Relaxed crystal structures

Mg4Te3S (P-4m2), relaxed in r2SCAN+rVV10:
{"group": "P-4m2", "cell": {"a": 4.442, "c": 12.262}, "sites": [["Mg", "2g", 0, 0.5, 0.1356], ["Mg", "2g", 0, 0.5, 0.5956], ["Te", "1a", 0, 0, 0], ["Te", "2f", 0.5, 0.5, 0.2704], ["S", "1d", 0, 0, 0.5]]}

Ca4Te3Se (P-4m2), relaxed in r2SCAN+rVV10:
{"group": "P-4m2", "cell": {"a": 5.455, "c": 9.752}, "sites": [["Ca", "2g", 0, 0.5, 0.136], ["Ca", "2g", 0, 0.5, 0.5743], ["Te", "1a", 0, 0, 0], ["Te", "2f", 0.5, 0.5, 0.2787], ["Se", "1d", 0, 0, 0.5]]}

Ca4Te3S (P-4m2), relaxed in r2SCAN+rVV10:
{"group": "P-4m2", "cell": {"a": 5.289, "c": 10.412}, "sites": [["Ca", "2g", 0, 0.5, 0.1463], ["Ca", "2g", 0, 0.5, 0.5482], ["Te", "1a", 0, 0, 0], ["Te", "2f", 0.5, 0.5, 0.2961], ["S", "1d", 0, 0, 0.5]]}

Be4Te3S (P-4m2), relaxed in r2SCAN+rVV10:
{"group": "P-4m2", "cell": {"a": 3.864, "c": 10.837}, "sites": [["Be", "2g", 0, 0.5, 0.1331], ["Be", "2g", 0, 0.5, 0.6006], ["Te", "1a", 0, 0, 0], ["Te", "2f", 0.5, 0.5, 0.2655], ["S", "1d", 0, 0, 0.5]]}
